Relaxed structures from a DFT study of these cases:
- solid Ru(cod)(C7H5F3) (C7H5F3 has SMILES FC(F)(F)c1ccccc1); molecular crystal, 4 formula units per primitive cell
- gaseous Ru(cod)(C7H5F3) (C7H5F3 has SMILES FC(F)(F)c1ccccc1); 4 formula units per primitive cell

They can include metastable forms, forms that only their symmetry keeps from distorting, and reference structures, such as a clean host or a free molecule. Many lattices were held, and may come from another functional.

The crystal (RuC15H17F3), relaxed in rev-vdW-DF2 with the lattice free:
{"group": "P2_12_12_1", "cell": {"a": 8.174, "b": 11.006, "c": 14.196}, "sites": [["C", "4a", 0.0636, 0.4922, 0.6294], ["C", "4a", 0.1021, 0.0565, 0.3015], ["C", "4a", 0.1037, 0.9748, 0.2245], ["C", "4a", 0.105, 0.7612, 0.6787], ["C", "4a", 0.1085, 0.6961, 0.7745], ["C", "4a", 0.1116, 0.0917, 0.4784], ["C", "4a", 0.1136, 0.0096, 0.3946], ["C", "4a", 0.1275, 0.5467, 0.5369], ["C", "4a", 0.1296, 0.8473, 0.2375], ["C", "4a", 0.142, 0.8817, 0.4081], ["C", "4a", 0.1549, 0.8027, 0.3299], ["C", "4a", 0.197, 0.4888, 0.7046], ["C", "4a", 0.2151, 0.5831, 0.7731], ["C", "4a", 0.2344, 0.3636, 0.0533], ["C", "4a", 0.242, 0.2661, 0.1203], ["F", "4a", 0.0248, 0.196, 0.4635], ["F", "4a", 0.0471, 0.0361, 0.5561], ["F", "4a", 0.2328, 0.872, 0.0042], ["H", "4a", 0.0049, 0.2346, 0.8618], ["H", "4a", 0.017, 0.1732, 0.7017], ["H", "4a", 0.0188, 0.3994, 0.6164], ["H", "4a", 0.0264, 0.5898, 0.4961], ["H", "4a", 0.0423, 0.044, 0.844], ["H", "4a", 0.0824, 0.0095, 0.1535], ["H", "4a", 0.0837, 0.1536, 0.2891], ["H", "4a", 0.0942, 0.8602, 0.6894], ["H", "4a", 0.1355, 0.7872, 0.1764], ["H", "4a", 0.1513, 0.8448, 0.4793], ["H", "4a", 0.1569, 0.3488, 0.991], ["H", "4a", 0.1581, 0.7581, 0.8285], ["H", "4a", 0.1677, 0.1859, 0.1029], ["H", "4a", 0.1754, 0.4726, 0.4922], ["H", "4a", 0.1754, 0.7058, 0.3423], ["H", "4a", 0.2316, 0.397, 0.7268], ["H", "4a", 0.2398, 0.4439, 0.343], ["Ru", "4a", 0.0867, 0.4073, 0.1731]]}

A free molecule (15 C, 3 F, 17 H and 1 Ru atoms), relaxed in rev-vdW-DF2:
36
pbc="F F F"
H -1.294 -3.095 0.899
H -2.858 -2.294 1.087
H -3.045 0.315 1.155
H -3.034 1.654 0.017
H -1.958 -0.692 2.627
H -0.928 -2.075 2.966
H -1.703 1.904 2.354
H -1.073 2.603 0.857
H -1.563 -2.022 -1.222
H -1.96 0.315 -1.583
H 0.965 -0.866 2.28
H 0.843 1.461 1.713
H 1.524 -2.88 -1.527
H 2.994 -1.846 0.236
H 0.248 -1.388 -3.107
H 3.084 0.649 0.466
H 0.547 1.097 -3.048
F 0.929 3.208 -1.706
F 3.084 2.938 -2.014
F 2.272 2.983 0.024
C 2.02 2.532 -1.241
C -1.772 -2.103 0.966
C -2.382 0.916 0.511
C -1.199 -1.354 2.178
C -1.318 1.645 1.346
C -1.494 -1.374 -0.337
C -1.744 0.019 -0.548
C 0.035 -0.535 1.801
C -0.031 0.849 1.453
C 1.63 -1.796 -1.459
C 2.459 -1.217 -0.477
C 0.919 -0.946 -2.368
C 2.516 0.198 -0.349
C 1.075 0.463 -2.333
C 1.844 1.045 -1.298
Ru 0.369 -0.308 -0.319

A free molecule (15 C, 3 F, 17 H and 1 Ru atoms), relaxed in rev-vdW-DF2:
36
pbc="F F F"
H 1.641 2.912 0.944
H 2.713 1.897 1.916
H 2.129 -0.604 2.416
H 2.203 -2.151 1.586
H 0.871 0.918 3.096
H 0.217 2.512 2.75
H 0.039 -1.572 3.094
H -0.11 -2.477 1.582
H 2.422 1.324 -0.668
H 2.268 -1.061 -0.491
H -1.501 1.555 1.464
H -1.811 -0.817 1.333
H 0.179 2.598 -2.491
H -2.101 2.448 -1.434
H 1.427 0.485 -3.055
H -3.057 0.196 -0.871
H 0.354 -1.761 -2.746
F -1.168 -3.264 -1.371
F -2.804 -2.657 -2.702
F -2.949 -2.271 -0.546
C -2.077 -2.272 -1.598
C 1.758 1.893 1.351
C 1.639 -1.206 1.633
C 0.568 1.584 2.271
C 0.175 -1.494 1.995
C 1.831 0.937 0.174
C 1.75 -0.487 0.289
C -0.587 0.948 1.5
C -0.774 -0.465 1.41
C -0.284 1.627 -2.306
C -1.56 1.543 -1.717
C 0.419 0.424 -2.64
C -2.107 0.267 -1.405
C -0.178 -0.853 -2.456
C -1.433 -0.936 -1.81
Ru -0.1 0.281 -0.495

A free molecule (15 C, 3 F, 17 H and 1 Ru atoms), relaxed in rev-vdW-DF2:
36
pbc="F F F"
H -1.282 1.109 -3.031
H -2.449 2.055 -2.1
H -2.803 1.632 0.458
H -1.998 2.03 1.969
H -3.216 0.116 -0.916
H -2.751 -0.609 -2.448
H -3.026 -0.445 1.642
H -1.511 -0.187 2.516
H 0.141 2.361 -1.571
H 0.015 2.413 0.823
H -1.131 -1.92 -1.364
H -0.925 -1.958 1.023
H 2.375 0.403 -2.678
H 1.815 -2.015 -2.256
H 2.689 1.964 -0.726
H 1.485 -2.814 0.1
H 2.632 1.101 1.627
F 1.648 -0.491 3.332
F 3.244 -1.914 2.837
F 1.145 -2.489 2.558
C 2.016 -1.445 2.427
C -1.699 1.241 -2.018
C -1.931 1.377 1.084
C -2.35 -0.076 -1.571
C -1.98 -0.094 1.522
C -0.557 1.651 -1.105
C -0.644 1.691 0.323
C -1.352 -0.977 -0.847
C -1.216 -1 0.574
C 2.298 0.022 -1.659
C 1.99 -1.332 -1.423
C 2.492 0.904 -0.547
C 1.809 -1.789 -0.087
C 2.449 0.425 0.79
C 2.075 -0.918 1.026
Ru 0.503 -0.025 -0.283
